Relaxed point defects in Sr3CoC3N3 (P63/m)

Each is one defect in a periodic cell, named by the atoms that it adds and removes. Nearby atoms may have rearranged, and its site needn't be the most stable one. Unless it was free, the lattice is the bulk crystal's, which may come from another functional.

C in place of one Sr atom (C19Co6N18Sr17, charge -4), loosely relaxed in r2SCAN:
60
Lattice="8.6797 0 -5.3884 -4.3398 7.5168 -5.3884 4.3398 7.5168 5.3884" pbc="T T T"
Sr 6.223 5.272 -6.79
N 2.901 9.394 -6.84
Sr 5.34 10.116 -6.805
N 3.189 5.274 -6.747
Sr 1.212 6.966 -6.71
C 7.514 8.564 -6.595
N 6.618 7.7 -6.543
Sr 2.674 9.561 -4.177
N 9.608 2.162 -4.114
Sr 6.746 2.288 -4.085
C 9.302 3.353 -4.082
Sr 3.26 4.65 -4.053
Co -0.004 4.912 -4.051
Co 8.649 4.98 -4.056
C -1.736 5.179 -4.067
C 6.929 5.2 -4.065
N 5.701 5.419 -4.066
C 1.069 6.28 -4.058
C 9.717 6.361 -4.086
N 1.963 7.138 -4.096
Co 4.286 12.497 -4.109
C 5.321 13.891 -4.091
Sr 7.313 7.984 -4.015
N 5.446 9.753 -4
C 5.009 10.914 -4.049
Sr 7.583 12.221 -4.008
C 0.912 10.342 -2.692
C 1.706 9.876 -1.73
N 2.557 0.131 -1.494
Co 4.329 2.525 -1.495
C 3.286 1.114 -1.417
C 6.035 2.215 -1.431
Sr 1.036 2.71 -1.366
C 3.616 4.115 -1.379
Sr 6.189 5.197 -1.39
Sr 10.093 6.986 -1.415
Sr 1.377 7.188 -1.415
N 6.804 7.688 -1.373
C 7.608 8.638 -1.355
N 11.584 9.516 -1.42
C 10.378 9.795 -1.403
Sr 1.742 12.702 -1.376
N -1.014 12.924 -1.367
N 3.177 5.274 -1.343
N 2.9 9.41 -1.346
Co 8.65 10.025 -1.333
Sr 5.236 10.189 -1.331
C 7.96 11.627 -1.345
C -0.836 11.687 -1.165
Co -0.279 10.065 -1.104
Sr 2.275 9.866 1.135
N 5.723 5.659 1.225
C 6.896 5.273 1.278
N 10.444 7.336 1.315
N 1.718 7.391 1.32
Sr 7.302 8.004 1.299
N 5.417 9.659 1.333
C 4.963 10.82 1.339
N 1.375 12.773 1.339
Sr 3.49 4.251 1.446

C in place of one Sr atom (C19Co6N18Sr17, charge +3, atomic moments summing to 0.2 μB), loosely relaxed in r2SCAN:
60
Lattice="8.6797 0 -5.3884 -4.3398 7.5168 -5.3884 4.3398 7.5168 5.3884" pbc="T T T"
Sr 5.357 10.227 -6.857
Sr 6.225 5.188 -6.763
N 3.182 5.252 -6.763
N -1.64 7.703 -6.824
N 2.772 9.665 -6.822
Sr 1.292 6.947 -6.695
N 7.003 7.695 -6.667
N 7.579 12.637 -6.654
C 1.609 9.801 -6.501
Sr 6.762 2.279 -4.107
C 9.259 3.376 -4.053
Sr 3.296 4.681 -4.106
Co 0.035 4.978 -4.056
C -1.718 5.112 -4.086
C 9.661 6.449 -4.079
N 5.551 9.76 -4.148
C 5.062 10.904 -4.113
Co 4.294 12.459 -4.05
N 9.407 2.161 -4.043
C 0.725 3.393 -3.989
Co 8.671 5.034 -4.047
C 6.945 5.133 -4.031
N 5.711 5.287 -4.01
C 1.134 6.347 -4.049
N 2.06 7.152 -4.03
Sr 7.233 7.896 -3.996
Sr 2.674 9.639 -4.032
C -0.056 9.982 -4.021
Sr 7.553 12.273 -3.991
C 2.574 12.756 -4.036
C 5.26 13.896 -4.008
Co -0.024 10.016 -2.262
C -1.032 8.605 -1.719
C 1.621 9.81 -1.563
C -0.682 11.534 -1.561
N 3.155 5.048 -1.433
Sr 1.24 6.909 -1.404
N 6.813 7.656 -1.366
C 7.593 8.624 -1.367
N 11.58 9.581 -1.365
C 10.357 9.79 -1.363
Co 8.636 10.009 -1.36
Sr 5.389 10.326 -1.367
C 7.968 11.61 -1.369
Sr 1.946 12.749 -1.368
Sr 6.271 5.19 -1.324
Sr 9.985 7.012 -1.348
N 2.794 9.681 -1.271
Sr 1.013 2.66 -1.233
C 3.629 3.977 -1.115
C 3.329 1.083 -0.953
Co 4.321 2.489 -0.39
Sr 3.28 5.028 1.345
N 1.731 7.442 1.257
Sr 7.266 7.943 1.281
N 1.402 12.517 1.269
N 5.754 5.674 1.362
N 10.294 7.407 1.412
Sr 2.467 9.821 1.398
N 5.557 9.779 1.435

C in place of one Sr atom (C19Co6N18Sr17, charge -1, atomic moments summing to 0.3 μB), loosely relaxed in r2SCAN:
60
Lattice="8.6797 0 -5.3884 -4.3398 7.5168 -5.3884 4.3398 7.5168 5.3884" pbc="T T T"
Sr 6.246 5.201 -6.83
N 3.237 5.308 -6.762
N 2.924 9.315 -6.824
Sr 5.315 10.076 -6.827
Sr 1.23 6.941 -6.723
N 6.88 7.635 -6.564
C 7.6 8.611 -6.432
N 9.624 2.1 -4.111
Sr 6.779 2.251 -4.119
C 9.34 3.292 -4.074
Sr 3.272 4.727 -4.091
Co -0.02 4.89 -4.105
C -1.755 5.07 -4.11
C 6.957 5.144 -4.085
N 5.742 5.423 -4.087
C 1.007 6.294 -4.073
C 9.703 6.327 -4.054
N 1.863 7.186 -4.078
Sr 2.618 9.584 -4.145
N 5.415 9.696 -4.057
C 4.982 10.865 -4.078
Co 4.275 12.459 -4.086
C 5.293 13.864 -4.083
Co 8.678 4.922 -4.045
Sr 7.541 12.177 -3.98
Sr 7.244 7.891 -3.928
C 0.991 10.663 -2.539
C 1.705 9.874 -1.711
N 2.587 0.229 -1.48
C 3.336 1.183 -1.39
C 6.096 2.202 -1.429
Co 4.397 2.573 -1.444
Sr 1.021 2.722 -1.367
C 3.657 4.155 -1.393
Sr 6.267 5.194 -1.394
Sr 1.286 7.04 -1.39
Sr 9.986 7.012 -1.385
N 6.827 7.665 -1.355
N 2.785 9.231 -1.378
N 11.56 9.565 -1.436
C 10.346 9.806 -1.414
Sr 5.195 10.144 -1.355
Sr 1.803 12.916 -1.359
N 3.15 5.273 -1.341
C 7.588 8.651 -1.346
Co 8.62 10.035 -1.345
C 7.964 11.648 -1.347
C -0.962 11.743 -1.254
N -1.01 12.967 -1.309
Co -0.247 10.128 -1.238
N 5.752 5.762 1.201
Sr 2.351 9.791 1.196
C 6.897 5.306 1.273
N 10.391 7.329 1.32
N 1.67 7.38 1.35
Sr 7.299 8.023 1.281
N 5.383 9.635 1.333
C 4.981 10.812 1.318
N 1.35 12.585 1.28
Sr 3.477 4.506 1.38

C in place of one Sr atom (C19Co6N18Sr17, charge -3, atomic moments summing to 0.6 μB), loosely relaxed in r2SCAN:
60
Lattice="8.6797 0 -5.3884 -4.3398 7.5168 -5.3884 4.3398 7.5168 5.3884" pbc="T T T"
Sr 6.242 5.221 -6.806
N 2.915 9.341 -6.842
Sr 5.332 10.061 -6.824
N 3.222 5.305 -6.746
Sr 1.223 6.971 -6.712
N 6.766 7.646 -6.572
C 7.581 8.573 -6.547
Sr 2.622 9.571 -4.204
N 9.567 2.105 -4.123
Sr 6.751 2.266 -4.087
C 9.31 3.305 -4.081
Co -0.009 4.889 -4.08
C -1.741 5.127 -4.087
C 6.956 5.175 -4.072
N 5.737 5.439 -4.08
C 1.038 6.276 -4.063
C 9.716 6.339 -4.067
N 1.91 7.157 -4.078
C 4.98 10.875 -4.067
Co 4.28 12.471 -4.097
C 5.307 13.869 -4.087
Sr 3.279 4.694 -4.049
Co 8.675 4.944 -4.043
Sr 7.285 7.95 -3.989
N 5.403 9.705 -4.034
Sr 7.566 12.207 -3.991
C 0.982 10.551 -2.596
C 1.754 9.887 -1.746
N 2.56 0.196 -1.488
Co 4.366 2.552 -1.466
C 3.317 1.157 -1.406
C 6.065 2.209 -1.437
Sr 1.04 2.692 -1.368
C 3.642 4.134 -1.378
Sr 6.218 5.184 -1.393
Sr 10.026 7.001 -1.402
Sr 1.347 7.088 -1.393
N 6.817 7.67 -1.375
C 7.591 8.644 -1.357
N 11.562 9.549 -1.431
C 10.351 9.803 -1.406
Sr 1.752 12.844 -1.358
N 3.183 5.284 -1.33
N 2.843 9.282 -1.348
Co 8.624 10.034 -1.331
Sr 5.214 10.165 -1.348
C 7.958 11.647 -1.341
N -1.018 12.967 -1.342
Co -0.28 10.11 -1.16
C -0.893 11.733 -1.197
N 5.745 5.738 1.216
Sr 2.299 9.834 1.18
C 6.898 5.301 1.28
N 10.417 7.324 1.313
N 1.694 7.386 1.338
Sr 7.308 8.027 1.302
N 5.372 9.621 1.326
C 4.962 10.797 1.323
N 1.366 12.701 1.321
Sr 3.491 4.406 1.415

C in place of one Co atom (C19Co5N18Sr18, charge +1), loosely relaxed in r2SCAN:
60
Lattice="8.6797 0 -5.3884 -4.3398 7.5168 -5.3884 4.3398 7.5168 5.3884" pbc="T T T"
Sr 6.183 5.183 -6.83
N 2.955 9.712 -6.787
N 3.219 5.215 -6.705
Sr 1.378 7.015 -6.721
N 6.826 7.659 -6.739
Sr 5.446 10.338 -6.745
N 7.508 12.681 -6.694
C 8.237 4.489 -4.708
C 7.119 5.038 -4.293
Sr 6.847 2.169 -4.079
N 9.74 2.64 -4.052
Co -0.022 5.072 -4.051
C -1.747 5.289 -4.066
C 1.087 6.413 -4.064
N 1.986 7.267 -4.056
C 0.69 3.484 -4.035
Sr 3.351 4.719 -4.014
N 5.984 5.484 -4.008
C 9.768 7.307 -4.016
Sr 7.131 7.963 -4.041
Sr -1.608 8.133 -4.042
Sr 2.452 9.776 -4.048
N 5.429 9.795 -4.025
C 4.983 10.951 -4.028
Sr 7.61 12.191 -4.012
Co 4.301 12.544 -4.02
C 2.575 12.728 -4.017
C 5.397 13.886 -3.999
N 6.278 14.762 -4.011
C 9.253 3.83 -3.797
C 3.233 1.107 -1.351
C 6.058 2.304 -1.378
Sr 1.334 6.997 -1.442
N 6.93 7.577 -1.359
C 7.676 8.569 -1.352
N 11.616 9.387 -1.418
C 10.418 9.705 -1.378
N 2.379 0.211 -1.347
Co 4.324 2.466 -1.343
Sr 0.961 2.846 -1.307
C 3.589 4.036 -1.314
N 3.082 5.17 -1.295
Sr 6.143 5.169 -1.284
Sr 10.089 6.964 -1.252
C -1.029 8.589 -1.341
N 2.985 9.488 -1.335
C 1.771 9.729 -1.34
Co 0.041 9.963 -1.332
Co 8.698 9.978 -1.338
Sr 5.4 10.325 -1.337
C -0.666 11.547 -1.302
C 8.001 11.572 -1.32
Sr 1.856 12.75 -1.347
Sr 2.478 9.914 1.331
N 1.362 12.99 1.326
Sr 3.274 4.636 1.412
N 5.69 5.399 1.359
N 2.262 7.114 1.355
Sr 7.242 8.016 1.361
N 5.479 9.847 1.351

C in place of one Co atom (C19Co5N18Sr18, charge +3), loosely relaxed in r2SCAN:
60
Lattice="8.6797 0 -5.3884 -4.3398 7.5168 -5.3884 4.3398 7.5168 5.3884" pbc="T T T"
Sr 6.155 5.224 -6.866
N 2.97 9.889 -6.845
N 7.271 12.58 -6.767
N 3.295 5.288 -6.697
Sr 1.409 7.012 -6.72
N 6.853 7.649 -6.697
Sr 5.454 10.243 -6.614
C 8.28 4.53 -4.62
C 9.132 3.608 -4.192
C 7.129 5.01 -4.177
Sr 6.557 2.176 -4.06
C 0.665 3.452 -4.077
C -1.743 5.263 -4.077
C 1.064 6.404 -4.062
N 1.908 7.314 -4.06
Sr 3.266 4.706 -4.033
Co -0.019 5.048 -4.038
N 6.028 5.464 -3.952
C 9.769 7.287 -3.994
Sr -1.364 8.036 -4.036
Sr 7.173 8.048 -4.004
Sr 2.46 9.797 -4.045
N 5.386 9.766 -4.011
C 4.981 10.941 -3.997
Sr 7.614 12.216 -4.029
Co 4.313 12.529 -3.987
C 2.597 12.727 -3.992
C 5.382 13.883 -3.991
N 6.246 14.777 -4.009
Sr 1.032 2.711 -1.483
Co 4.337 2.446 -1.354
C 6.07 2.366 -1.382
Sr 1.431 7.026 -1.436
N 7.022 7.541 -1.364
C 10.41 9.798 -1.36
N 2.366 0.215 -1.317
C 3.246 1.084 -1.341
C 3.594 4.011 -1.34
N 3.102 5.152 -1.317
C -1.005 8.585 -1.322
C 7.697 8.583 -1.338
N 2.969 9.486 -1.334
N 11.62 9.516 -1.345
C 1.765 9.761 -1.348
Co 0.03 9.974 -1.335
Co 8.687 10.016 -1.318
Sr 5.39 10.301 -1.337
C -0.76 11.522 -1.346
C 8.014 11.625 -1.319
Sr 1.841 12.738 -1.346
Sr 6.117 5.192 -1.199
Sr 10.084 7.048 -1.221
N 5.446 9.809 1.308
Sr 2.44 9.905 1.33
N 1.369 12.97 1.313
N 1.268 2.734 1.4
Sr 3.376 4.648 1.367
N 5.714 5.429 1.382
N 2.25 7.064 1.36
Sr 7.206 7.974 1.352

C in place of one Co atom (C19Co5N18Sr18, charge -1), loosely relaxed in r2SCAN:
60
Lattice="8.6797 0 -5.3884 -4.3398 7.5168 -5.3884 4.3398 7.5168 5.3884" pbc="T T T"
N 2.951 9.639 -6.787
Sr 5.424 10.384 -6.803
N 3.213 5.197 -6.726
Sr 1.397 7.018 -6.736
N 6.897 7.611 -6.714
N 7.517 12.701 -6.691
Sr 6.324 5.083 -6.62
C 8.227 4.427 -4.719
Sr 6.808 2.288 -4.109
Co -0.012 5.082 -4.061
N 5.991 5.28 -4.064
C 1.117 6.405 -4.081
N 2.019 7.262 -4.064
Sr 2.459 9.791 -4.064
C 4.994 10.949 -4.053
C 0.695 3.489 -4.028
Sr 3.515 4.79 -4.034
C -1.742 5.287 -4.027
N -2.97 5.473 -4.01
Sr 7.145 7.88 -3.984
Sr -1.673 8.139 -4.034
N 5.41 9.782 -4.049
Sr 7.619 12.213 -4.018
Co 4.304 12.547 -4.031
C 2.567 12.731 -4.038
C 5.389 13.907 -4.023
N 6.25 14.799 -4.043
C 9.289 3.866 -3.89
C 7.323 5.207 -3.888
Sr 1.297 6.966 -1.46
N 11.596 9.315 -1.474
C 6.06 2.28 -1.373
Sr 6.18 5.217 -1.407
N 2.982 9.513 -1.357
C 10.4 9.627 -1.426
C 1.762 9.738 -1.356
Co 8.682 9.953 -1.374
N 2.405 0.191 -1.333
C 3.242 1.106 -1.333
Co 4.325 2.469 -1.328
Sr 0.916 2.848 -1.268
C 3.588 4.042 -1.328
N 3.051 5.162 -1.319
Sr 9.954 6.872 -1.334
N 6.701 7.732 -1.271
C -1.029 8.596 -1.319
C 7.564 8.62 -1.313
Co 0.037 9.975 -1.342
Sr 5.389 10.368 -1.334
C -0.651 11.57 -1.303
C 8.025 11.565 -1.345
Sr 1.871 12.732 -1.342
N 1.135 2.632 1.331
N 2.263 7.131 1.327
C 1.098 7.362 1.297
Sr 2.473 9.922 1.314
Sr 3.245 4.591 1.412
N 5.684 5.408 1.363
Sr 7.205 8.011 1.379
N 5.44 9.836 1.369

C in place of one Co atom (C19Co5N18Sr18, charge -3), loosely relaxed in r2SCAN:
60
Lattice="8.6797 0 -5.3884 -4.3398 7.5168 -5.3884 4.3398 7.5168 5.3884" pbc="T T T"
N 7.268 2.319 -6.751
C 3.74 4.22 -6.758
N 3.393 5.414 -6.755
Sr 5.336 10.349 -6.801
Sr 1.383 7.058 -6.724
N 6.918 7.723 -6.744
N 7.385 12.816 -6.745
Sr 6.51 5.19 -6.645
N 2.89 9.735 -6.607
C 9.112 5.898 -4.53
Co 0.057 5.014 -4.083
Sr 3.856 4.969 -4.064
C 1.2 6.341 -4.077
N 2.045 7.258 -4.089
Sr -1.678 8.284 -4.065
Sr 7.676 12.333 -4.058
Sr 6.893 2.422 -3.994
N 6.444 5.127 -3.956
C -1.669 5.314 -4.035
N -2.881 5.577 -4.027
Sr 7.33 7.813 -4.045
N 5.403 9.737 -4.038
Sr 2.424 9.813 -4.006
C 5.014 10.912 -4.035
Co 4.312 12.522 -3.981
C 2.581 12.769 -4.005
C 5.34 13.939 -4.046
C 9.051 4.514 -3.94
N 9.278 2.028 -3.734
C 7.827 5.286 -3.488
Sr 9.674 6.84 -1.547
N 2.41 0.198 -1.363
C 3.215 1.146 -1.376
Co 4.28 2.52 -1.406
Sr 1.068 2.939 -1.362
C 3.678 4.156 -1.399
N 3.302 5.34 -1.421
Sr 1.321 7.051 -1.385
C 10.372 9.874 -1.357
Co 8.641 10.084 -1.368
C -0.745 11.703 -1.382
C 6.003 2.343 -1.312
Sr 6.256 5.23 -1.344
N 6.8 7.732 -1.299
C -1.032 8.723 -1.347
C 7.559 8.718 -1.321
N 2.925 9.522 -1.314
C 1.718 9.828 -1.323
Co 0.004 10.124 -1.348
Sr 5.366 10.368 -1.315
Sr 1.911 12.728 -1.311
C 1.042 3.277 1.243
N 1.308 7.021 1.247
Sr 3.099 5.007 1.287
N 10.431 7.4 1.324
Sr 7.223 8.05 1.347
Sr 2.325 9.33 1.349
N 5.172 9.641 1.338
C 4.901 10.855 1.337
N 5.707 5.513 1.384

C in place of one Co atom (C19Co5N18Sr18, charge +2, atomic moments summing to 0.5 μB), loosely relaxed in r2SCAN:
60
Lattice="8.6797 0 -5.3884 -4.3398 7.5168 -5.3884 4.3398 7.5168 5.3884" pbc="T T T"
N 2.967 9.788 -6.823
N 7.287 12.594 -6.764
Sr 6.249 5.173 -6.734
N 3.269 5.267 -6.718
Sr 1.406 7.017 -6.723
N 6.872 7.652 -6.696
Sr 5.449 10.263 -6.655
C 8.21 4.466 -4.644
C 9.149 3.632 -4.228
Sr 6.574 2.231 -4.071
C 0.675 3.458 -4.062
C 1.072 6.413 -4.067
N 1.931 7.309 -4.065
Sr 2.467 9.801 -4.053
Sr 3.337 4.758 -4.044
Co -0.011 5.055 -4.038
C -1.738 5.263 -4.038
N 5.959 5.413 -4.04
C 9.752 7.308 -4.018
Sr 7.129 7.993 -3.996
Sr -1.409 8.061 -4.032
N 5.396 9.772 -4.032
C 4.993 10.947 -4.016
Sr 7.627 12.216 -4.023
Co 4.318 12.537 -4.014
C 2.599 12.73 -4.01
C 5.386 13.897 -3.991
N 6.244 14.795 -4.014
C 7.165 5.058 -3.902
C 6.069 2.335 -1.379
Co 4.334 2.453 -1.354
Sr 1.022 2.733 -1.446
Sr 1.399 7.016 -1.443
N 11.62 9.431 -1.388
C 10.419 9.743 -1.389
N 2.373 0.214 -1.318
C 3.248 1.091 -1.344
C 3.595 4.02 -1.346
N 3.091 5.156 -1.323
Sr 6.127 5.206 -1.29
N 6.923 7.62 -1.336
C -1.002 8.599 -1.311
C 7.664 8.615 -1.332
N 2.978 9.488 -1.337
C 1.771 9.754 -1.347
Co 0.04 9.987 -1.335
Co 8.701 10.011 -1.331
Sr 5.406 10.326 -1.336
C -0.745 11.534 -1.344
C 8.027 11.618 -1.336
Sr 1.871 12.734 -1.329
Sr 10.041 7.024 -1.235
N 5.434 9.806 1.319
Sr 2.449 9.909 1.327
N 1.307 2.749 1.36
Sr 3.349 4.636 1.356
N 5.715 5.419 1.374
N 2.225 7.033 1.353
Sr 7.204 7.993 1.359
N 1.378 12.974 1.356

C in place of one Co atom (C19Co5N18Sr18, charge -2, atomic moments summing to 0.5 μB), relaxed in r2SCAN:
60
Lattice="8.6797 0 -5.3884 -4.3398 7.5168 -5.3884 4.3398 7.5168 5.3884" pbc="T T T"
N 2.975 9.608 -6.776
Sr 5.432 10.358 -6.811
N 3.22 5.26 -6.73
Sr 1.363 7.001 -6.737
N 6.88 7.649 -6.729
N 7.508 12.703 -6.682
Sr 6.351 5.105 -6.62
C 8.226 4.4 -4.702
Sr 6.799 2.278 -4.097
Co -0.022 5.056 -4.058
N 5.998 5.293 -4.058
C 1.092 6.398 -4.052
C 9.697 7.364 -4.093
Sr 2.461 9.782 -4.064
C 4.993 10.95 -4.05
C 5.38 13.914 -4.06
N 6.239 14.804 -4.063
C 0.669 3.456 -4.018
Sr 3.508 4.821 -4.036
C -1.752 5.277 -4.03
N -2.973 5.502 -4.02
N 1.984 7.262 -4.05
Sr 7.175 7.897 -3.993
Sr -1.633 8.143 -4.031
N 5.418 9.787 -4.037
Sr 7.617 12.233 -4.011
Co 4.299 12.547 -4.033
C 2.565 12.744 -4.042
C 9.28 3.832 -3.873
C 7.328 5.185 -3.87
Sr 9.964 6.887 -1.466
N 11.571 9.343 -1.465
C 6.085 2.26 -1.367
N 3.078 5.131 -1.353
Sr 6.201 5.216 -1.395
N 2.997 9.518 -1.36
C 1.775 9.745 -1.365
C 10.377 9.667 -1.407
N 2.408 0.18 -1.338
C 3.252 1.092 -1.338
Co 4.35 2.439 -1.344
Sr 0.921 2.845 -1.255
C 3.613 4.013 -1.342
Sr 1.335 6.96 -1.326
N 6.749 7.724 -1.278
C -1.019 8.613 -1.334
C 7.574 8.65 -1.303
Co 0.053 9.988 -1.346
Co 8.665 10.006 -1.32
Sr 5.399 10.375 -1.325
C -0.657 11.575 -1.316
C 8.019 11.62 -1.321
Sr 1.879 12.728 -1.343
N 1.134 2.601 1.33
N 2.207 7.045 1.26
Sr 2.469 9.815 1.326
Sr 3.226 4.674 1.383
N 5.686 5.445 1.36
Sr 7.221 8.015 1.371
N 5.405 9.798 1.379

C in place of one N atom (C19Co6N17Sr18, charge +1), loosely relaxed in r2SCAN:
60
Lattice="8.6797 0 -5.3884 -4.3398 7.5168 -5.3884 4.3398 7.5168 5.3884" pbc="T T T"
Sr 6.169 5.245 -6.784
N 3.207 5.268 -6.75
N 2.976 9.744 -6.75
N 7.28 2.196 -6.71
Sr 1.381 7.022 -6.741
N 6.887 7.683 -6.747
Sr 5.444 10.317 -6.689
N 7.515 12.763 -6.726
C 0.646 3.403 -4.052
Sr 3.201 4.656 -4.055
Co -0.041 5.001 -4.065
C -1.763 5.247 -4.063
C 6.968 5.219 -4.078
Sr 6.711 2.4 -4.045
C 9.41 3.399 -4.022
Co 8.772 5.016 -4.018
C 5.704 5.361 -4.045
C 1.014 6.38 -4.045
C 9.797 6.422 -3.997
N 1.788 7.35 -4.038
Sr -1.321 8 -4.045
Sr 7.258 7.982 -4.045
Sr 2.476 9.807 -4.025
N 5.424 9.75 -4.047
C 5.021 10.924 -4.033
Sr 7.607 12.241 -4.049
Co 4.349 12.527 -4.023
C 2.623 12.738 -4.041
C 5.372 13.936 -4.027
N 2.494 0.161 -1.374
C 3.285 1.108 -1.371
Sr 1.055 2.807 -1.381
Sr 1.398 7.055 -1.371
C 7.659 8.61 -1.367
Co 8.662 10.026 -1.373
Sr 5.39 10.285 -1.355
C 7.972 11.622 -1.372
Sr 1.887 12.726 -1.36
C 6.083 2.314 -1.33
Co 4.352 2.482 -1.333
C 3.616 4.057 -1.323
N 3.048 5.152 -1.326
Sr 6.247 5.174 -1.318
Sr 10.084 7.067 -1.29
N 6.937 7.602 -1.346
C -1.005 8.642 -1.348
N 2.962 9.523 -1.34
C 1.753 9.799 -1.342
C 10.39 9.86 -1.343
Co 0.031 10.035 -1.343
C -0.68 11.621 -1.34
N 1.238 2.283 1.339
N 5.744 5.443 1.34
Sr 7.289 7.984 1.326
N 5.466 9.777 1.348
Sr 2.407 9.872 1.349
N 1.36 12.998 1.32
Sr 3.331 4.662 1.373
N 1.878 7.385 1.366
N 10.463 7.405 1.355

C in place of one N atom (C19Co6N17Sr18, charge -1), loosely relaxed in r2SCAN:
60
Lattice="8.6797 0 -5.3884 -4.3398 7.5168 -5.3884 4.3398 7.5168 5.3884" pbc="T T T"
N 3.156 5.257 -6.768
N 6.869 7.705 -6.772
Sr 5.379 10.329 -6.779
N 7.277 2.107 -6.75
Sr 6.246 5.226 -6.723
Sr 1.362 7.049 -6.747
N 2.94 9.594 -6.742
N 7.591 12.832 -6.734
C 0.645 3.423 -4.053
Sr 3.241 4.719 -4.057
Co -0.047 5.018 -4.065
C 6.947 5.234 -4.058
C -1.772 5.254 -4.052
N -2.985 5.504 -4.056
C 5.688 5.492 -4.067
C 9.742 6.438 -4.05
Sr -1.412 8.031 -4.06
Sr 7.255 7.955 -4.051
Sr 2.435 9.835 -4.057
N 5.434 9.781 -4.061
C 5.006 10.945 -4.061
Sr 7.609 12.25 -4.055
Co 4.329 12.55 -4.051
C 5.364 13.953 -4.06
Sr 6.779 2.414 -4.046
C 9.349 3.402 -4.047
Co 8.748 5.022 -4.044
C 0.997 6.409 -4.049
N 1.774 7.375 -4.047
N 2.485 0.181 -1.374
C 3.28 1.134 -1.361
C 6.06 2.298 -1.353
Co 4.334 2.512 -1.353
C 3.644 4.11 -1.351
Sr 6.242 5.227 -1.379
N 3.178 5.256 -1.358
Sr 10.067 7.054 -1.382
C -1.033 8.669 -1.364
C 7.613 8.657 -1.363
N 2.948 9.591 -1.371
C 1.73 9.825 -1.365
C 10.394 9.832 -1.37
Co 8.668 10.038 -1.384
Co 0.008 10.063 -1.351
Sr 5.381 10.338 -1.367
C 7.971 11.63 -1.378
C -0.672 11.664 -1.357
Sr 1.891 12.752 -1.361
Sr 1.04 2.824 -1.331
Sr 1.362 7.053 -1.337
N 6.806 7.716 -1.33
N 1.084 2.221 1.335
Sr 3.275 4.755 1.342
C 6.942 5.262 1.332
N 5.725 5.497 1.342
N 1.895 7.373 1.33
N 10.477 7.404 1.334
Sr 7.28 8.028 1.334
Sr 2.427 9.824 1.327
N 5.441 9.786 1.338

N in place of one Sr atom (C18Co6N19Sr17, charge +1, atomic moments summing to 1.9 μB), loosely relaxed in r2SCAN:
60
Lattice="8.6797 0 -5.3884 -4.3398 7.5168 -5.3884 4.3398 7.5168 5.3884" pbc="T T T"
N 2.814 9.607 -6.853
Sr 6.245 5.211 -6.804
N 3.226 5.277 -6.78
N -1.654 7.706 -6.845
Sr 5.357 10.213 -6.846
Sr 1.275 6.95 -6.667
N 6.988 7.706 -6.639
C 1.645 9.792 -6.557
N 7.594 12.721 -6.61
N 9.405 2.119 -4.06
Sr 6.742 2.27 -4.104
C 9.259 3.334 -4.064
Sr 3.269 4.72 -4.109
C -1.705 5.092 -4.072
C 1.099 6.335 -4.054
C 9.673 6.417 -4.084
N 5.59 9.769 -4.132
C 5.034 10.88 -4.101
C 0.721 3.376 -3.993
Co 0.034 4.955 -4.047
Co 8.683 4.998 -4.049
C 6.959 5.134 -4.042
N 5.725 5.298 -4.021
N 2.016 7.169 -4.049
Sr 7.28 7.906 -4.001
Sr 2.504 9.663 -4.034
N 0.002 10.084 -4.029
Sr 7.57 12.227 -3.99
Co 4.269 12.442 -4.046
C 2.55 12.753 -4.027
C 5.248 13.87 -4.01
Co -0.017 10.061 -2.12
C -1.037 8.622 -1.677
N 3.215 5.161 -1.465
C 1.648 9.802 -1.513
C -0.689 11.601 -1.509
Sr 1.241 6.932 -1.435
Sr 9.986 6.995 -1.353
N 6.835 7.651 -1.369
C 7.604 8.628 -1.356
N 11.572 9.494 -1.359
C 10.361 9.766 -1.357
C 7.985 11.626 -1.365
Sr 1.014 2.669 -1.287
Sr 6.279 5.188 -1.336
Co 8.642 10.016 -1.34
Sr 5.374 10.315 -1.327
Sr 1.947 12.762 -1.307
C 3.645 4.059 -1.174
N 2.823 9.611 -1.246
C 3.318 1.104 -0.998
Co 4.336 2.535 -0.549
Sr 3.289 4.863 1.348
N 1.673 7.458 1.272
Sr 7.255 7.956 1.296
N 1.398 12.524 1.294
N 5.733 5.674 1.366
N 10.265 7.394 1.404
N 5.524 9.734 1.417
Sr 2.492 9.834 1.4

N in place of one Sr atom (C18Co6N19Sr17, charge +3, atomic moments summing to 1.2 μB), loosely relaxed in r2SCAN:
60
Lattice="8.6797 0 -5.3884 -4.3398 7.5168 -5.3884 4.3398 7.5168 5.3884" pbc="T T T"
N 2.794 9.654 -6.856
Sr 6.228 5.201 -6.762
N 3.182 5.25 -6.763
N -1.617 7.732 -6.841
Sr 5.36 10.218 -6.844
Sr 1.285 6.936 -6.705
N 7.044 7.713 -6.653
N 7.575 12.663 -6.616
C 1.635 9.773 -6.526
Sr 6.774 2.263 -4.121
C 9.274 3.362 -4.054
Sr 3.295 4.692 -4.122
Co 0.023 4.976 -4.057
C -1.729 5.106 -4.079
C 9.665 6.434 -4.077
N 5.554 9.762 -4.144
C 5.036 10.892 -4.11
N 9.441 2.15 -4.047
C 0.723 3.395 -3.994
Co 8.674 5.016 -4.049
C 6.948 5.128 -4.037
N 5.715 5.289 -4.019
C 1.114 6.351 -4.05
N 2.036 7.158 -4.032
Sr 7.235 7.889 -3.99
Sr 2.591 9.647 -4.029
N 0.023 10.087 -4.02
Sr 7.539 12.262 -3.98
Co 4.268 12.449 -4.039
C 2.547 12.746 -4.032
C 5.242 13.881 -4.014
Co 0.004 10.051 -2.236
C -0.998 8.636 -1.688
N 3.127 5.053 -1.471
C 1.645 9.795 -1.528
C -0.699 11.56 -1.53
Sr 1.232 6.903 -1.396
Sr 9.982 7.006 -1.351
N 6.82 7.652 -1.368
C 7.595 8.623 -1.367
N 11.58 9.577 -1.365
C 10.357 9.789 -1.362
Co 8.637 10.008 -1.362
Sr 5.392 10.318 -1.369
C 7.969 11.608 -1.368
Sr 1.937 12.778 -1.353
Sr 6.277 5.183 -1.333
Sr 1.009 2.663 -1.25
N 2.816 9.669 -1.24
C 3.616 3.995 -1.141
C 3.358 1.116 -0.985
Co 4.349 2.519 -0.412
N 1.712 7.441 1.259
Sr 7.258 7.937 1.269
N 1.39 12.515 1.28
Sr 3.257 4.911 1.351
N 5.727 5.66 1.364
N 10.277 7.393 1.405
Sr 2.464 9.813 1.41
N 5.565 9.785 1.431
